Relaxed structures: In0.3125Ga0.6875P/AlAs on AlAs(001)

Each layer is strained to the substrate's lattice, and an alloy is one quasirandom cell.

Bulk In0.3125Ga0.6875P, strained in its (001) plane (11 Ga, 5 In and 16 P atoms), relaxed in r2SCAN+rVV10:
32
Lattice="8.0115 0 0 0 8.0115 0 0 0 10.9864" pbc="T T T"
In 0.005 4.041 0.687
Ga 4.007 4.049 0.686
In 0.007 7.972 0.686
In 4.001 7.981 0.685
P 2.098 4.005 2.147
P 5.914 4.118 2.083
P 2.005 0.004 2.236
P 6.01 7.905 2.175
Ga 2.022 2.019 3.525
In 5.994 2.026 3.511
Ga 2.021 5.994 3.507
Ga 5.992 5.991 3.506
P 4.019 6.006 4.834
P 7.999 5.989 4.81
P 0.093 2.012 4.916
P 3.915 2.003 4.941
Ga 0.001 4.034 6.177
Ga 4.004 4.038 6.18
Ga 0.001 7.974 6.18
Ga 4.003 7.976 6.182
P 2.003 4.11 7.446
P 5.992 0 7.524
P 6.006 4.004 7.499
P 2.015 7.905 7.471
Ga 2.018 5.991 8.84
Ga 5.991 5.991 8.841
In 2.023 2.018 8.855
Ga 5.988 2.021 8.856
P 0.011 6.006 10.098
P 7.911 2.001 10.211
P 3.99 5.919 10.187
P 4.102 2.104 10.302

A superlattice of the two layers (24 Al, 24 As, 15 Ga, 9 In and 24 P atoms), relaxed in r2SCAN:
96
Lattice="8.0115 0 0 0 8.0115 0 0 0 33.4811" pbc="T T T"
In 0.028 4.024 0.715
Ga 3.977 4.03 0.735
In 0.033 7.993 0.711
In 3.976 7.997 0.71
P 5.916 4.099 2.089
P 2.091 4.006 2.202
P 6.01 7.918 2.17
P 2.005 0.006 2.285
In 5.995 2.021 3.533
Ga 2.018 5.997 3.546
Ga 5.992 5.992 3.499
Ga 2.022 2.019 3.566
P 4.028 6.007 4.847
P 7.988 5.992 4.825
P 0.088 2.013 4.941
P 3.92 2.004 4.966
Ga 4.008 4.041 6.195
Ga 8.009 4.038 6.191
Ga 4.007 7.975 6.198
Ga 8.009 7.975 6.195
P 5.992 0.002 7.537
P 6.007 4.007 7.512
P 2.003 4.112 7.455
P 2.014 7.906 7.48
Ga 2.017 5.993 8.846
Ga 5.994 5.994 8.846
In 2.022 2.019 8.864
Ga 5.99 2.023 8.862
P 0.01 6.008 10.101
P 7.909 2.001 10.22
P 3.994 5.92 10.185
P 4.106 2.104 10.306
In 0.002 4.045 11.675
Ga 4.011 4.053 11.666
In 0.002 7.969 11.678
In 4.009 7.978 11.668
P 2.103 4.011 13.112
P 5.911 4.129 13.073
P 2.01 0.003 13.208
P 6.008 7.895 13.173
Ga 2.03 2.025 14.478
In 5.991 2.03 14.484
Ga 2.026 5.992 14.476
Ga 5.987 5.987 14.52
P 0.013 5.983 15.8
P 3.994 6.003 15.846
P 0.106 2.024 15.867
P 3.906 2.008 15.915
Al 0.028 7.996 17.116
Al 0.029 4.018 17.156
Al 3.98 4.02 17.174
Al 3.982 7.996 17.162
As 6.015 4.004 18.538
As 6.022 8.01 18.52
As 1.999 4.023 18.596
As 1.992 7.991 18.576
Al 6.013 1.998 19.945
Al 6.014 6.01 19.945
Al 2 1.997 19.966
Al 1.999 6.011 20
As 4.012 1.999 21.364
As 8.006 2 21.369
As 4.02 6.009 21.375
As 7.998 6.008 21.382
Al 4.011 0.001 22.78
Al 8.006 0.001 22.781
Al 4.011 4.002 22.781
Al 8.007 4.001 22.782
As 6.009 0 24.191
As 2.001 4.004 24.188
As 6.011 4.003 24.196
As 2.002 8.01 24.183
Al 1.999 1.998 25.595
Al 6.012 1.998 25.598
Al 1.999 6.011 25.597
Al 6.012 6.011 25.6
As 4.007 1.998 26.993
As 8.01 1.99 27.013
As 4.006 6.011 26.999
As 8.011 6.019 27.019
Al 4.008 0.003 28.407
Al 4.009 4.001 28.393
Al 8.007 4.001 28.405
Al 8.007 0.003 28.451
As 2.027 0.01 29.836
As 2.008 3.995 29.791
As 6.002 4.002 29.81
As 5.982 0.003 29.854
Al 2.026 2.024 31.24
Al 2.024 5.988 31.199
Al 5.982 5.988 31.241
Al 5.983 2.023 31.252
As 0.018 6.006 32.547
As 0.004 2.004 32.586
As 3.998 2.106 32.693
As 3.979 5.911 32.653
